Orthorhombic TiPtAu2 from first principles

TiPtAu2 was built from TiPtNi2 (Cmcm; itself a constructed crystal) by replacing Ni by Au.

How was it computed?
r2SCAN: meta-GGA DFT (our DFT code), gave the structure
PBEsol: plane-wave DFT (our DFT code), relaxed for itself

Computing times, on virtual CPUs of a shared Intel Xeon server
Method | k-points | One run
r2SCAN (our DFT code) | 8×8×9 | 3 min on 1 CPU
PBEsol (our DFT code) | 8×8×9 | 2.5 min on 1 CPU
LAK (VASP) | 8×8×9 | not given
HSE06 (our DFT code) | 7×7×7 | 2.1 min on 8 CPUs
PBEsol+DMFT (w2dynamics) | 8×8×8 | not given
One run is the wall time to compute the 8-atom cell from scratch, at fixed geometry with those k-points, plus any analysis of its bands, orbitals and charges, which differs between methods. DMFT's k-points and times are for primitive cells, which can have fewer atoms, and one run covers its bands and all the iterations of its loop.

The resistivity is only the part that phonons cause in a perfect, ordered crystal, by the Boltzmann equation with harmonic phonons and no thermal expansion. In tests, half of 74 compounds measured 1.1 to 2 times r2SCAN's value, or 1.2 to 2.1 times PBEsol's, in part from their defects. A quarter measured more, carbides often several times as much, and a few about a third less than was computed. Spin-orbit coupling is left out, and can matter with Au or Pt: in tests with Ta, W, Re, Ir and Pt, leaving it out put the resistivity 4 to 36% low. The mean over directions is the inverse of the mean conductivity, and is near a polycrystal's value.

Where are the atoms?
The crystal is orthorhombic (Cmcm). Its primitive cell in fractional coordinates:
a, b, c = 5.602, 5.602, 4.747 Å; α, β, γ = 90°, 90°, 119.01°
Ti 0.8225 0.1775 0.75
Ti 0.1775 0.8225 0.25
Au 0.3266 0.1681 0.75
Au 0.6734 0.8319 0.25
Au 0.1681 0.3266 0.25
Au 0.8319 0.6734 0.75
Pt 0.3234 0.6766 0.75
Pt 0.6766 0.3234 0.25

What does the calculation predict?
Formation energy (eV/atom): r2SCAN gives −0.468, PBEsol gives −0.470
Volume per atom (Å³): r2SCAN gives 16.29, PBEsol gives 15.92
Resistivity from phonons at 300 K (mean over directions), in μΩ cm: r2SCAN gives 47.7, PBEsol gives 42.4
Bulk modulus (GPa): PBEsol gives 200

It has no band gap in r2SCAN. It has none in HSE06 either. Dynamical mean-field theory (PBEsol+DMFT in w2dynamics; U = 3.7 eV and J = 0.57 eV on Ti d) describes the paramagnet at 600 K. Such results depend on U and J. The paramagnet is a Fermi liquid. It has a mass enhancement of 1.3 and no large unscreened d moment.

What is known of its stability?
At 0 K, r2SCAN finds no imaginary vibration in a supercell of 96 atoms, though the machine-learned potential SevenNet-0 finds almost no stiffness against one strain.